Relaxed surfaces of SbPO5 (C2/c)

Miller indices refer to the conventional cell with roughly a = 6.8 Å, b = 8.0 Å, c = 7.2 Å, beta = 115.9°. A slab's termination, or an adsorbate's site, needn't be the most stable one. Unless it was free, the lattice is the bulk crystal's, which may come from another functional.

A (11-2) slab (40 O, 8 P and 8 Sb atoms), relaxed in r2SCAN+rVV10:
56
Lattice="5.2546 0 0 1.4443 10.2041 0 0 0 27.8371" pbc="T T F"
O 4.889 7.643 7.341
O 3.437 7.794 7.374
O 1.63 0.069 8.138
P 3.035 8.836 8.559
O 1.596 5.689 8.92
O 1.597 8.48 8.941
Sb 2.194 2.048 8.97
O 4.12 5.648 9.037
Sb 5.443 7.111 9.209
O 4.032 8.472 9.664
P 2.831 5.267 9.78
O 2.865 3.773 9.991
O 0.561 2.284 10.174
O 3.144 1.035 10.304
O 2.81 5.988 11.141
O 5.556 7.061 11.096
P 0.55 2.853 11.614
O 5.746 4.388 11.589
O 5.934 9.698 12.069
O 3.175 9.768 12.133
Sb 3.148 0.964 12.214
O 4.556 2.36 12.348
O 1.793 2.403 12.395
Sb 1.267 6.061 12.393
P 1.927 9.312 12.886
O 2.004 7.795 13.091
O 4.93 6.227 13.572
O 2.254 5.1 13.701
O 3.111 0.923 14.136
O 1.878 10.001 14.265
O 4.804 8.433 14.746
P 4.882 6.916 14.951
O 3.572 3.621 15.442
Sb 5.542 10.167 15.444
O 0.808 3.664 15.489
Sb 2.216 5.06 15.623
O 3.634 6.46 15.704
O 6.129 6.53 15.768
O 4.873 1.635 16.248
P 4.814 3.17 16.223
O 2.555 0.036 16.696
O 6.508 9.167 16.741
O 2.22 4.988 17.533
O 4.804 3.74 17.663
O 2.499 2.251 17.846
P 2.533 0.757 18.057
O 2.776 7.756 18.173
Sb 1.365 9.117 18.628
O 1.245 0.376 18.8
O 3.768 0.335 18.917
Sb 3.17 3.976 18.867
O 5.212 7.748 18.896
P 3.773 7.392 19.278
O 3.734 5.955 19.699
O 3.372 8.434 20.463
O 1.92 8.585 20.496

A (110) slab (50 O, 10 P and 10 Sb atoms), relaxed in r2SCAN+rVV10 with the first 26 atoms held:
70
Lattice="5.2546 0 0 -1.96 6.7493 0 0 0 39.7511" pbc="T T F"
O 1.104 0.624 15.472
O -1.328 4.747 15.647
O 2.731 2.642 16.284
O -0.037 2.782 16.565
P 3.896 3.568 16.636
O 1.039 5.81 16.842
O 3.7 4.099 18.057
O 1.481 0.378 18.335
P 0.842 6.341 18.264
O 3.968 0.518 18.616
O 0.813 5.162 19.253
O 0.34 2.536 19.428
Sb 0.26 0.683 19.876
Sb -0.72 4.057 19.876
O 3.474 5.579 20.324
O 3.001 2.952 20.498
O 1.805 0.848 21.135
O 4.292 0.988 21.416
P 2.971 1.774 21.487
O 0.114 4.016 21.694
O 2.775 2.304 22.909
P -0.083 4.546 23.115
O -1.404 5.332 23.186
O 1.083 5.472 23.467
O -0.113 3.368 24.105
O 4.67 0.741 24.279
O -0.397 2.619 7.11
P -0.648 3.214 8.406
O 3.239 4.009 8.499
O 0.404 4.253 8.938
O 4.547 2.161 9.616
O 2.092 6.255 9.574
Sb 2.043 4.344 9.987
Sb 3.172 1.01 10.307
O 1.941 2.444 10.459
O -0.39 6.672 10.827
O 3.587 4.568 11.324
O 0.873 4.628 11.613
P -0.452 5.405 11.717
O 3.999 0.864 12.061
O -0.621 5.863 13.184
P 3.736 1.401 13.474
O 2.397 2.155 13.477
O -0.385 2.358 13.823
O 3.704 0.222 14.451
O 1.283 4.333 14.58
Sb 1.189 2.483 15.037
Sb 0.197 5.844 15.009
Sb 3.617 2.27 24.742
Sb 2.625 5.631 24.714
O 2.531 3.781 25.171
O 2.069 1.144 25.301
O -1.056 5.756 25.928
O 1.417 5.96 26.274
P 0.078 6.714 26.277
O 4.435 2.252 26.567
O 1.775 0.501 27.691
P 4.265 2.71 28.034
O 2.94 3.487 28.138
O 0.227 3.546 28.427
O 4.203 1.443 28.924
O 1.873 5.671 29.292
Sb 2.602 0.356 29.444
Sb 1.771 3.771 29.764
O -0.734 5.954 30.135
O 1.722 1.859 30.177
O 3.409 3.862 30.813
O 0.574 4.106 31.252
P -0.793 4.901 31.345
O -1.044 5.496 32.641
